Relaxed structures from a DFT study of a Si dangling bond (backed by three Si) near the interface of Al-doped HfO2/SiO2 on Si(001)

They can include metastable forms and reference structures, such as a clean host or a free molecule. Learned potentials proposed many of the starting structures, and made any amorphous part.

A periodic cell (Al4H3Hf30O130Si122, net moment 1 μB), relaxed in r2SCAN:
289
Lattice="10.8885 0 0 0 10.8885 0 1.0586 -0.7859 38.2747" pbc="T T T"
O 2.978 2.775 0.14
Si 9.401 9.173 0.283
Si 1.951 1.535 0.39
Si 9.961 4.237 0.449
Si 6.452 0.738 0.542
Si 1.229 6.487 0.518
Si 7.264 6.891 0.543
Si 4.101 3.833 0.648
Si 4.806 9.918 0.671
Si 0.221 2.591 1.658
Si 0.1 8.107 1.736
Si 8.309 10.749 1.682
Si 5.641 2.559 1.83
Si 8.42 5.341 1.836
Si 2.869 5.404 1.833
Si 5.676 8.086 1.8
Si 2.977 10.82 1.773
Si 9.711 1.249 3.017
Si 1.533 3.957 3.139
Si 7.021 3.962 3.123
Si 4.27 6.754 3.138
Si 1.547 9.443 3.054
Si 4.26 1.274 3.233
Si 9.718 6.742 3.201
Si 7.042 9.409 3.187
Si 0.191 -0.082 4.425
Si 2.893 2.648 4.542
Si 8.393 2.61 4.459
Si 0.2 5.343 4.502
Si 5.646 5.353 4.463
Si 2.9 8.108 4.477
Si 5.652 10.78 4.522
Si 8.367 8.065 4.569
Si 7.021 1.274 5.843
Si 4.289 4.011 5.848
Si 1.569 6.715 5.841
Si 9.751 9.452 5.845
Si 1.529 1.262 5.856
Si 9.72 3.985 5.855
Si 6.983 6.696 5.882
Si 4.265 9.437 5.872
Si 2.904 -0.085 7.228
Si 8.38 -0.084 7.195
Si 5.648 2.639 7.196
Si 11.077 2.631 7.224
Si 8.358 5.339 7.232
Si 2.939 5.371 7.202
Si 0.202 8.073 7.199
Si 5.622 8.069 7.232
Si 4.288 1.286 8.576
Si 9.715 1.262 8.577
Si 1.581 4.005 8.555
Si 6.99 3.983 8.586
Si 4.269 6.71 8.597
Si 9.728 6.726 8.583
Si 1.539 9.426 8.575
Si 7.011 9.456 8.557
Si 5.666 -0.071 9.935
Si 11.058 -0.111 9.935
Si 2.923 2.648 9.937
Si 8.345 2.606 9.928
Si 5.636 5.351 9.946
Si 11.126 5.369 9.923
Si 2.9 8.078 9.931
Si 8.355 8.105 9.935
Si 9.749 3.967 11.211
Si 4.279 9.442 11.247
Si 1.551 1.248 11.255
Si 4.287 3.994 11.324
Si 1.569 6.737 11.336
Si 6.981 6.751 11.282
Si 9.688 9.46 11.346
Si 7.018 1.269 11.356
Si 8.423 5.37 12.513
Si 2.946 -0.083 12.6
Si 11.049 2.577 12.594
Si 5.655 2.643 12.7
Si 2.962 5.384 12.69
Si 5.578 8.1 12.657
Si 11.071 8.107 12.684
Si 8.337 -0.093 12.783
Si 1.544 3.96 13.877
Si 7.058 4.098 13.92
Si 4.282 1.251 14.027
Si 9.694 6.71 13.977
Si 1.591 9.466 13.995
Si 9.729 1.288 14.126
Si 4.296 6.725 14.137
Si 6.897 9.429 14.104
Si 2.729 2.493 15.245
Si 10.892 5.095 15.191
Si 6.236 5.871 15.224
Si 7.887 7.606 15.173
Si 0.586 0.214 15.339
Si 8.586 3.007 15.297
Si 3.035 8.272 15.422
Si 5.249 10.52 15.46
O 9.762 4.055 15.749
O 1.632 1.389 15.783
O 4.147 9.379 15.89
H 3.339 3.161 16.421
O 0.833 5.585 16.497
H 8.238 7.925 16.576
O 7.816 2.64 16.692
O 6.166 5.382 16.79
O 2.299 7.72 16.787
O 11.16 10.386 16.779
O 5.663 0.304 16.881
Si 1.202 6.767 17.517
O 9.75 1.397 17.852
O 10.725 7.557 17.873
Si 8.335 2.114 18.129
Si 10.534 0.032 18.161
O 4.062 5.094 18.237
Si 5.605 5.563 18.28
Si 5.995 0.14 18.462
O 7.259 1.107 18.737
O 6.449 9.511 18.748
O 9.533 9.77 18.687
O 5.696 7.08 18.805
O 1.761 6.105 18.885
O 8.251 7.569 18.974
Si 9.739 8.188 18.98
O 8.568 3.261 19.245
O 6.38 4.628 19.33
O 0.712 0.332 19.358
Si 2.98 5.187 19.425
Si 6.775 8.1 19.439
O 4.816 0.588 19.474
O 2.505 3.667 19.812
Si 7.59 4.09 20.227
O 10.407 8.025 20.44
O 3.631 5.861 20.746
O 8.517 5.305 20.813
Si 11.181 0.678 20.887
O 9.554 0.935 20.918
O 6.713 8.158 21.051
O 6.873 0.152 21.318
Si 2.281 3.042 21.286
O 0.984 2.064 21.357
Hf 4.911 0.713 21.452
O 6.927 3.232 21.451
Si 8.34 0.443 21.841
O 3.533 2.217 21.91
O 0.645 10.333 21.875
O 1.903 7.879 22.178
O 3.877 10.162 22.187
O 2.001 4.314 22.269
Si 9.066 5.71 22.267
Hf 10.853 8.507 22.257
Hf 2.998 6.325 22.539
Al 7.567 8.514 22.483
O 8.848 9.852 22.513
O 10.631 5.56 22.59
O 8.886 7.314 22.667
O 8.184 1.355 23.195
O 8.162 4.798 23.289
O 5.458 1.447 23.393
Hf 6.856 2.952 23.433
O 4.203 7.584 23.488
Al 0.817 4.524 23.615
Hf 2.886 9.33 23.625
O 6.926 8.954 24.067
O 0.784 8.759 24.242
O 1.921 5.799 24.293
O 5.117 3.778 24.356
Hf 3.813 2.073 24.483
O 2.616 0.345 24.582
O 10.387 3.789 24.603
Hf 8.518 -0.278 24.67
O 10.295 0.587 24.668
O 2.039 3.197 24.68
Hf 5.557 7.896 25.246
Hf 8.738 5.094 25.271
O 6.934 6.163 25.289
Hf 11.216 2.093 25.439
O 7.548 3.396 25.385
O 3.957 9.26 25.402
O 10.213 6.301 25.773
O 7.556 0.827 25.862
O 4.325 6.28 25.889
Hf 11.021 8.163 26.041
O 9.275 9.292 26.017
Hf 2.493 5.228 26.136
Hf 5.693 4.713 26.155
O 4.333 1.417 26.325
Hf 2.976 -0.196 26.678
O 1.558 1.423 26.87
O 3.884 3.961 26.891
O 1.538 6.805 27.026
O 6.314 8.495 27.022
O 1.446 9.334 27.116
Hf 8.066 2.223 27.185
O 10.069 2.247 27.158
O 0.97 4.277 27.167
O 8.674 4.655 27.354
O 6.267 3.22 27.581
O 6.133 5.845 27.901
O 9.982 7.664 27.871
Hf 10.412 5.655 28.015
Hf 8.697 9.261 28.03
O 3.853 9.066 28.207
O 7.952 0.349 28.329
Hf 4.415 2.414 28.302
Hf 0.964 2.599 28.508
O 3.141 0.747 28.553
Hf 5.618 7.668 28.729
Hf 2.059 7.987 28.669
O 3.621 6.606 29.014
O 10.212 9.982 29.053
O 2.749 3.331 29.186
Hf 7.106 4.696 29.198
O 7.971 2.812 29.426
O 7.634 8.248 29.354
O 5.442 0.927 29.477
O 10.817 4.075 29.489
O 11.67 6.575 29.612
O 5.214 3.884 29.817
O 8.921 5.76 29.771
Hf 3.896 -0.555 29.903
Hf 7.414 1.058 30.081
O 1.893 9.48 30.121
Hf 3.593 5.009 30.216
O 11.717 1.499 30.287
O 6.459 6.306 30.453
O 5.065 8.681 30.478
Hf 10.958 -0.427 30.749
Al 8.091 7.088 30.749
O 8.928 0.182 31.136
Hf 10.943 5.345 31.055
O 1.977 4.84 31.468
O 3.829 -0.053 31.793
O 6.572 0.321 31.835
O 4.043 6.147 31.803
Al 1.222 2.197 31.901
O 9.485 6.619 32.044
O 7.495 8.253 32.008
O 10.114 9.165 32.233
Hf 5.439 7.626 32.264
O 10.883 3.463 32.363
O 0.951 7.063 32.541
O 11.471 0.659 32.632
O 2.754 2.471 32.648
Si 5.156 0.02 32.672
Hf 7.984 10.029 32.75
Si 10.397 7.702 32.906
O 7.279 3.454 33.139
O 6.283 6.061 33.213
O 5.673 9.485 33.245
Hf 2.573 6.019 33.264
O 3.544 7.996 33.38
O 5.121 1.396 33.496
O 4.678 3.941 33.519
O 9.166 1.419 33.603
Si 3.941 2.495 33.719
Si 6.187 4.564 33.743
Si 10.697 0.938 34.038
Si 10.961 3.721 34.033
Si 8.299 2.727 34.204
O 1.077 4.92 34.222
O 10.127 7.977 34.5
O 9.423 3.858 34.561
O 7.618 -0.461 34.677
O 3.491 -0.437 34.665
O 11.416 2.256 34.653
Si 3.232 8.859 34.734
O 10.681 -0.353 34.986
O 3.501 5.877 35.02
O 1.648 8.624 35.005
O 3.514 2.124 35.254
O 6.59 4.581 35.294
O 7.49 2.061 35.423
Si 11.033 9 35.439
Si 7.079 0.532 35.839
Si 3.883 0.643 35.848
O 4.074 8.242 35.971
O 5.472 0.468 36.157
Si 3.932 6.659 36.347
Si 6.37 4.941 36.827
O 5.337 6.17 36.972
O 10.861 8.884 37.031
O 2.898 0.243 37.089
O 7.855 0.233 37.229
H 10.358 2.906 37.509
O 7.77 5.375 37.472
O 2.82 6.52 37.498
O 5.816 3.625 37.556
O 1.248 4.563 38.232
O 9.374 7.214 38.246

A periodic cell (Al4H3Hf30O130Si122, net moment 1 μB), relaxed in r2SCAN:
289
Lattice="10.8885 0 0 0 10.8885 0 1.0586 -0.7859 38.2747" pbc="T T T"
O 2.967 2.785 0.139
Si 9.391 9.18 0.288
Si 1.941 1.544 0.394
Si 6.445 0.748 0.549
Si 9.95 4.251 0.452
Si 1.221 6.498 0.522
Si 7.254 6.902 0.549
Si 4.09 3.84 0.65
Si 4.796 9.932 0.675
Si 0.211 2.604 1.659
Si 0.092 8.12 1.738
Si 8.303 10.761 1.686
Si 5.632 2.572 1.833
Si 2.861 5.415 1.834
Si 8.412 5.355 1.842
Si 5.665 8.098 1.802
Si 2.968 10.834 1.779
Si 9.701 1.264 3.018
Si 1.523 3.971 3.14
Si 7.011 3.978 3.125
Si 4.259 6.768 3.139
Si 1.536 9.459 3.056
Si 4.251 1.289 3.237
Si 9.709 6.757 3.205
Si 7.031 9.423 3.187
Si 0.181 -0.065 4.426
Si 5.644 -0.092 4.523
Si 8.383 2.627 4.459
Si 2.884 2.664 4.544
Si 0.192 5.36 4.503
Si 5.636 5.37 4.464
Si 2.89 8.125 4.476
Si 8.356 8.082 4.57
Si 7.01 1.294 5.843
Si 4.278 4.032 5.849
Si 1.558 6.736 5.841
Si 9.739 9.473 5.845
Si 1.518 1.282 5.857
Si 9.708 4.004 5.855
Si 6.972 6.716 5.883
Si 4.254 9.456 5.871
Si 2.894 -0.064 7.226
Si 8.369 -0.061 7.195
Si 5.638 2.66 7.195
Si 11.066 2.653 7.223
Si 2.928 5.395 7.201
Si 8.348 5.36 7.231
Si 5.611 8.091 7.231
Si 11.08 8.095 7.198
Si 4.276 1.31 8.573
Si 9.704 1.286 8.577
Si 1.568 4.032 8.551
Si 6.979 4.005 8.585
Si 4.257 6.734 8.596
Si 9.716 6.75 8.58
Si 1.528 9.45 8.574
Si 6.998 9.48 8.553
Si 11.05 -0.084 9.933
Si 5.656 -0.045 9.932
Si 8.336 2.631 9.928
Si 2.912 2.677 9.929
Si 5.625 5.375 9.943
Si 11.113 5.395 9.921
Si 2.888 8.103 9.93
Si 8.344 8.131 9.928
Si 1.539 1.285 11.249
Si 9.737 3.996 11.213
Si 4.266 9.471 11.242
Si 4.274 4.021 11.319
Si 1.555 6.764 11.335
Si 6.972 6.778 11.273
Si 9.676 9.486 11.339
Si 7.007 1.296 11.354
Si 8.411 5.403 12.512
Si 2.936 -0.04 12.589
Si 11.038 2.609 12.598
Si 5.57 8.126 12.644
Si 5.644 2.675 12.695
Si 2.947 5.409 12.686
Si 11.055 8.135 12.68
Si 8.331 -0.065 12.777
Si 1.532 3.992 13.886
Si 7.042 4.135 13.915
Si 4.275 1.285 14.024
Si 9.68 6.739 13.981
Si 1.57 9.517 13.971
Si 9.715 1.32 14.126
Si 4.285 6.755 14.121
Si 6.892 9.452 14.088
Si 2.722 2.522 15.249
Si 10.876 5.125 15.202
Si 6.216 5.901 15.227
Si 7.869 7.634 15.176
Si 0.57 0.249 15.344
Si 8.566 3.039 15.293
Si 3.022 8.322 15.369
Si 5.252 10.545 15.441
O 1.624 1.417 15.783
O 9.744 4.082 15.754
O 4.14 9.412 15.856
H 3.333 3.187 16.425
O 0.805 5.629 16.512
H 8.215 7.962 16.578
O 7.774 2.671 16.676
O 2.255 7.793 16.717
O 6.133 5.407 16.792
O 11.135 10.431 16.787
O 5.68 0.298 16.869
Si 1.166 6.864 17.475
O 9.699 1.432 17.835
O 10.685 7.645 17.819
Si 8.285 2.147 18.118
Si 10.496 0.081 18.162
O 4.012 5.165 18.224
Si 5.567 5.59 18.282
Si 5.993 0.123 18.454
O 7.209 1.15 18.741
O 6.511 9.514 18.727
O 9.504 9.819 18.704
O 5.699 7.101 18.818
O 1.75 6.298 18.867
O 8.266 7.574 18.99
Si 9.733 8.236 18.975
O 8.527 3.301 19.224
O 6.319 4.633 19.332
O 0.664 0.409 19.362
Si 2.909 5.305 19.389
Si 6.79 8.11 19.445
O 4.786 0.487 19.454
O 2.286 3.835 19.721
Si 7.546 4.11 20.217
O 10.432 8.073 20.422
O 3.587 5.92 20.726
O 8.464 5.328 20.809
Si 11.14 0.756 20.892
O 9.51 0.99 20.953
O 6.722 8.174 21.059
Si 2.25 3.108 21.165
O 6.827 0.2 21.329
Hf 4.844 0.729 21.425
O 0.943 2.144 21.357
O 6.908 3.239 21.444
O 3.564 2.267 21.5
Si 8.293 0.464 21.856
O 0.618 10.405 21.872
O 1.888 7.902 22.199
Hf 10.861 8.576 22.238
O 3.827 10.179 22.212
O 2.07 4.308 22.272
Si 9.067 5.692 22.254
O 10.623 5.45 22.539
Hf 2.977 6.332 22.534
Al 7.584 8.491 22.494
O 8.821 9.866 22.51
O 8.93 7.307 22.657
O 8.117 1.342 23.233
O 8.144 4.805 23.288
O 5.3 1.532 23.426
Hf 6.794 2.959 23.411
O 4.191 7.566 23.517
Al 0.825 4.463 23.582
Hf 2.89 9.347 23.668
O 6.931 8.913 24.082
O 5.132 3.85 24.332
O 1.878 5.784 24.29
O 0.78 8.788 24.254
O 10.376 3.761 24.604
Hf 8.513 -0.288 24.679
O 2.685 0.367 24.666
O 10.289 0.577 24.665
O 2.004 3.191 24.664
Hf 3.846 2.156 24.78
Hf 8.74 5.051 25.256
O 6.926 6.142 25.303
Hf 5.553 7.862 25.251
Hf 11.21 2.076 25.45
O 7.519 3.374 25.387
O 3.952 9.214 25.444
O 10.19 6.281 25.777
O 7.569 0.807 25.893
O 4.3 6.223 25.944
Hf 11.016 8.135 26.035
O 9.278 9.274 26.025
Hf 2.474 5.177 26.094
Hf 5.707 4.696 26.157
O 4.457 1.25 26.478
O 3.859 3.722 26.632
Hf 2.986 -0.251 26.726
O 1.62 1.445 26.85
O 1.53 6.762 27.025
O 6.3 8.464 27.031
O 1.433 9.299 27.136
Hf 8.07 2.214 27.199
O 10.084 2.195 27.183
O 0.959 4.244 27.15
O 8.675 4.608 27.354
O 6.255 3.209 27.6
O 6.114 5.816 27.919
O 9.985 7.643 27.878
Hf 10.411 5.627 28.009
Hf 8.704 9.242 28.035
O 3.839 9.053 28.228
O 7.942 0.326 28.347
Hf 4.432 2.35 28.344
Hf 0.992 2.572 28.506
O 3.081 0.738 28.627
Hf 5.617 7.65 28.741
Hf 2.045 7.944 28.67
O 3.62 6.58 29.026
O 2.779 3.37 29.117
O 10.212 9.975 29.06
Hf 7.103 4.672 29.211
O 7.967 2.788 29.437
O 7.636 8.225 29.357
O 5.424 0.898 29.505
O 10.834 4.053 29.485
O 11.662 6.553 29.616
O 5.221 3.85 29.846
O 8.919 5.731 29.775
Hf 3.858 -0.589 29.939
Hf 7.411 1.034 30.094
O 1.877 9.44 30.142
Hf 3.608 4.994 30.239
O 0.838 1.494 30.298
O 6.457 6.285 30.461
O 5.058 8.659 30.493
Hf 10.956 -0.438 30.757
Al 8.089 7.068 30.754
O 8.927 0.169 31.149
Hf 10.941 5.321 31.053
O 1.981 4.819 31.467
O 3.824 -0.081 31.825
O 6.57 0.296 31.848
O 4.043 6.138 31.823
Al 1.221 2.186 31.915
O 9.484 6.602 32.043
O 7.495 8.238 32.013
O 10.115 9.149 32.235
Hf 5.439 7.617 32.279
O 10.883 3.453 32.373
O 0.949 7.044 32.544
O 11.469 0.648 32.64
O 2.76 2.459 32.648
Si 5.158 0.002 32.692
Hf 7.986 10.011 32.763
Si 10.396 7.685 32.906
O 7.282 3.448 33.144
O 6.287 6.052 33.22
Hf 2.571 6.01 33.275
O 5.677 9.468 33.269
O 3.537 7.992 33.385
O 5.125 1.388 33.502
O 4.68 3.932 33.526
O 9.165 1.413 33.61
Si 3.945 2.486 33.724
Si 6.189 4.556 33.751
Si 10.693 0.928 34.045
Si 10.961 3.711 34.044
Si 8.298 2.721 34.21
O 1.081 4.906 34.232
O 10.124 7.963 34.501
O 9.424 3.85 34.571
O 7.619 -0.467 34.687
O 3.486 -0.44 34.671
O 11.416 2.244 34.659
Si 3.227 8.855 34.739
O 10.674 -0.366 34.987
O 3.502 5.875 35.027
O 1.645 8.615 35.011
O 3.513 2.118 35.257
O 6.594 4.578 35.3
O 7.484 2.056 35.426
Si 11.027 8.989 35.442
Si 7.076 0.527 35.846
Si 3.878 0.638 35.856
O 4.074 8.242 35.973
O 5.468 0.462 36.161
Si 3.932 6.66 36.354
Si 6.369 4.942 36.832
O 5.337 6.172 36.975
O 10.854 8.881 37.033
O 2.891 0.244 37.095
O 7.852 0.236 37.235
H 10.346 2.922 37.512
O 7.767 5.375 37.481
O 2.816 6.527 37.501
O 5.808 3.627 37.557
O 1.238 4.577 38.233
O 9.36 7.226 38.25

A periodic cell (Al4H3Hf30O130Si122, charge +1), relaxed in r2SCAN:
289
Lattice="10.8885 0 0 0 10.8885 0 1.0586 -0.7859 38.2747" pbc="T T T"
O 2.98 2.798 0.149
Si 9.422 9.177 0.27
Si 1.971 1.55 0.381
Si 9.984 4.228 0.427
Si 6.529 0.796 0.549
Si 1.245 6.489 0.509
Si 7.305 6.867 0.516
Si 4.114 3.845 0.65
Si 4.908 9.976 0.951
Si 0.233 2.59 1.658
Si 0.106 8.108 1.724
Si 8.354 10.77 1.676
Si 5.651 2.578 1.841
Si 8.443 5.331 1.826
Si 2.868 5.403 1.837
Si 5.675 7.991 1.789
Si 2.966 10.836 1.822
Si 9.716 1.277 3.03
Si 1.508 3.984 3.138
Si 7.021 3.991 3.125
Si 1.521 9.448 3.068
Si 6.987 9.475 3.144
Si 4.238 6.751 3.164
Si 9.698 6.771 3.186
Si 4.263 1.326 3.266
Si 0.177 -0.063 4.434
Si 5.63 -0.069 4.548
Si 8.385 2.637 4.463
Si 0.172 5.378 4.5
Si 5.636 5.364 4.474
Si 2.884 8.131 4.489
Si 8.316 8.084 4.542
Si 2.862 2.682 4.551
Si 1.549 6.735 5.843
Si 9.709 9.474 5.826
Si 1.514 1.279 5.863
Si 7.017 1.304 5.853
Si 4.274 4.031 5.857
Si 9.708 4.011 5.857
Si 6.961 6.72 5.882
Si 4.25 9.457 5.881
Si 2.89 -0.06 7.234
Si 8.367 -0.059 7.202
Si 5.633 2.66 7.202
Si 11.064 2.655 7.225
Si 2.924 5.396 7.204
Si 8.348 5.366 7.233
Si 5.606 8.092 7.239
Si 11.058 8.092 7.188
Si 4.27 1.314 8.58
Si 9.699 1.293 8.58
Si 1.562 4.035 8.553
Si 6.969 4.015 8.583
Si 4.248 6.739 8.6
Si 9.707 6.755 8.584
Si 1.507 9.454 8.564
Si 6.991 9.485 8.556
Si 11.042 -0.078 9.937
Si 5.648 -0.041 9.936
Si 8.328 2.638 9.927
Si 2.905 2.682 9.934
Si 5.617 5.38 9.947
Si 11.107 5.397 9.923
Si 2.87 8.107 9.926
Si 8.336 8.136 9.933
Si 9.729 4 11.213
Si 4.253 9.474 11.239
Si 1.533 1.288 11.251
Si 4.267 4.026 11.322
Si 1.545 6.767 11.335
Si 6.963 6.782 11.275
Si 9.668 9.491 11.341
Si 6.999 1.301 11.354
Si 8.405 5.406 12.515
Si 2.931 -0.037 12.593
Si 11.03 2.61 12.599
Si 5.558 8.128 12.643
Si 5.638 2.68 12.698
Si 2.941 5.415 12.687
Si 11.047 8.139 12.682
Si 8.323 -0.06 12.779
Si 1.525 3.995 13.881
Si 7.037 4.138 13.916
Si 4.27 1.29 14.025
Si 9.672 6.743 13.984
Si 1.564 9.519 13.969
Si 9.708 1.322 14.127
Si 4.279 6.757 14.121
Si 6.881 9.455 14.084
Si 10.873 5.128 15.203
Si 6.209 5.903 15.231
Si 7.861 7.64 15.177
Si 0.565 0.25 15.348
Si 2.716 2.529 15.25
Si 8.559 3.041 15.299
Si 3.014 8.324 15.374
Si 5.247 10.55 15.446
O 9.741 4.084 15.745
O 1.617 1.423 15.771
O 4.131 9.417 15.845
H 3.326 3.198 16.424
O 0.812 5.63 16.501
H 8.207 7.976 16.576
O 7.77 2.673 16.676
O 2.249 7.794 16.716
O 6.125 5.405 16.786
O 11.136 10.427 16.783
O 5.677 0.302 16.866
Si 1.164 6.86 17.479
O 9.696 1.424 17.814
O 10.678 7.635 17.81
Si 8.286 2.142 18.118
Si 10.493 0.076 18.162
O 4.011 5.153 18.218
Si 5.564 5.583 18.283
Si 5.99 0.119 18.456
O 7.212 1.142 18.734
O 6.504 9.506 18.71
O 9.501 9.811 18.693
O 5.694 7.095 18.81
O 1.751 6.29 18.863
O 8.26 7.568 18.974
Si 9.728 8.228 18.971
O 8.533 3.294 19.22
O 6.327 4.626 19.32
O 0.661 0.407 19.354
O 4.783 0.486 19.448
Si 2.909 5.293 19.387
Si 6.786 8.105 19.438
O 2.284 3.826 19.716
Si 7.551 4.105 20.214
O 10.429 8.063 20.414
O 3.592 5.91 20.72
O 8.467 5.325 20.802
Si 11.14 0.749 20.889
O 9.51 0.983 20.942
O 6.724 8.172 21.049
Si 2.25 3.1 21.162
O 6.829 0.195 21.318
Hf 4.845 0.725 21.425
O 0.943 2.135 21.354
O 6.91 3.234 21.437
O 3.565 2.262 21.496
Si 8.294 0.457 21.849
O 0.618 10.394 21.862
Si 9.069 5.689 22.248
O 1.891 7.894 22.19
Hf 10.863 8.566 22.233
O 3.829 10.172 22.205
O 2.07 4.302 22.266
O 10.625 5.453 22.536
Hf 2.981 6.326 22.529
Al 7.584 8.487 22.487
O 8.822 9.86 22.502
O 8.929 7.303 22.651
O 8.119 1.335 23.226
O 8.148 4.798 23.281
O 5.304 1.526 23.419
Hf 6.799 2.953 23.406
O 4.194 7.56 23.511
Al 0.827 4.462 23.576
Hf 2.894 9.34 23.661
O 6.932 8.908 24.075
O 0.783 8.781 24.245
O 5.138 3.842 24.33
O 1.882 5.782 24.284
O 10.382 3.755 24.597
Hf 8.519 -0.295 24.671
O 2.689 0.362 24.66
O 10.294 0.569 24.655
O 2.013 3.189 24.663
Hf 3.852 2.151 24.774
Hf 8.745 5.045 25.249
Hf 5.557 7.856 25.243
O 6.932 6.136 25.299
Hf 11.217 2.068 25.439
O 7.526 3.368 25.381
O 3.955 9.208 25.437
O 10.195 6.272 25.781
O 7.578 0.801 25.886
O 4.306 6.215 25.939
Hf 11.025 8.126 26.027
O 9.284 9.263 26.018
Hf 2.481 5.168 26.086
Hf 5.713 4.69 26.152
O 4.463 1.244 26.473
O 3.866 3.715 26.632
Hf 2.992 -0.258 26.716
O 1.626 1.438 26.842
O 1.538 6.754 27.019
O 6.306 8.458 27.024
O 1.44 9.292 27.129
Hf 8.078 2.209 27.189
O 10.092 2.189 27.174
O 0.967 4.238 27.151
O 8.681 4.601 27.349
O 6.263 3.203 27.598
O 6.122 5.811 27.916
O 10.002 7.64 27.879
Hf 10.417 5.62 27.998
Hf 8.713 9.235 28.026
O 3.846 9.045 28.225
O 7.952 0.318 28.339
Hf 4.438 2.343 28.335
Hf 0.997 2.562 28.494
O 3.087 0.732 28.621
Hf 5.624 7.645 28.731
Hf 2.051 7.936 28.661
O 3.629 6.574 29.022
O 2.784 3.361 29.116
O 10.22 9.973 29.053
Hf 7.109 4.663 29.206
O 7.645 8.218 29.349
O 7.974 2.78 29.434
O 5.431 0.891 29.501
O 10.836 4.039 29.482
O 11.676 6.539 29.615
O 5.226 3.848 29.843
O 8.928 5.723 29.77
Hf 3.864 -0.596 29.929
Hf 7.419 1.025 30.083
O 1.885 9.432 30.138
Hf 3.61 4.984 30.227
O 0.847 1.485 30.294
O 6.467 6.281 30.463
O 5.067 8.652 30.488
Hf 10.97 -0.445 30.745
Al 8.102 7.061 30.74
Hf 10.948 5.307 31.039
O 8.936 0.159 31.146
O 1.988 4.805 31.473
O 3.833 -0.087 31.819
O 6.583 0.289 31.845
O 4.053 6.12 31.822
Al 1.234 2.178 31.906
O 9.5 6.594 32.038
O 7.511 8.229 32.004
O 10.128 9.143 32.238
Hf 5.454 7.6 32.26
O 10.894 3.439 32.38
O 11.486 0.64 32.637
O 0.968 7.038 32.552
Si 5.171 -0.015 32.678
O 2.769 2.442 32.656
Hf 8.004 9.999 32.744
Si 10.411 7.676 32.898
O 7.298 3.427 33.146
O 6.304 6.036 33.216
Hf 2.58 5.992 33.267
O 5.682 9.451 33.261
O 3.554 7.97 33.39
O 5.134 1.357 33.519
O 4.697 3.91 33.522
O 9.18 1.394 33.618
Si 3.959 2.467 33.721
Si 6.203 4.54 33.735
Si 10.715 0.917 34.04
Si 10.978 3.697 34.046
Si 8.316 2.704 34.21
O 1.099 4.89 34.245
O 10.144 7.952 34.499
O 9.438 3.832 34.581
O 3.488 -0.458 34.677
O 7.629 -0.488 34.683
O 11.43 2.231 34.669
Si 3.249 8.834 34.737
O 10.705 -0.376 34.989
O 3.524 5.857 35.033
O 1.671 8.588 35.035
O 3.532 2.107 35.264
O 6.596 4.562 35.293
O 7.496 2.041 35.431
Si 11.05 8.977 35.427
Si 7.081 0.51 35.824
Si 3.896 0.623 35.841
O 4.107 8.236 35.979
O 5.48 0.434 36.181
Si 3.958 6.651 36.344
Si 6.389 4.939 36.815
O 5.363 6.17 36.99
O 10.869 8.88 37.027
O 2.921 0.233 37.104
O 7.849 0.204 37.227
H 10.373 2.905 37.49
O 7.799 5.371 37.451
O 2.85 6.53 37.508
O 5.848 3.632 37.574
O 1.261 4.568 38.226
O 9.366 7.241 38.256
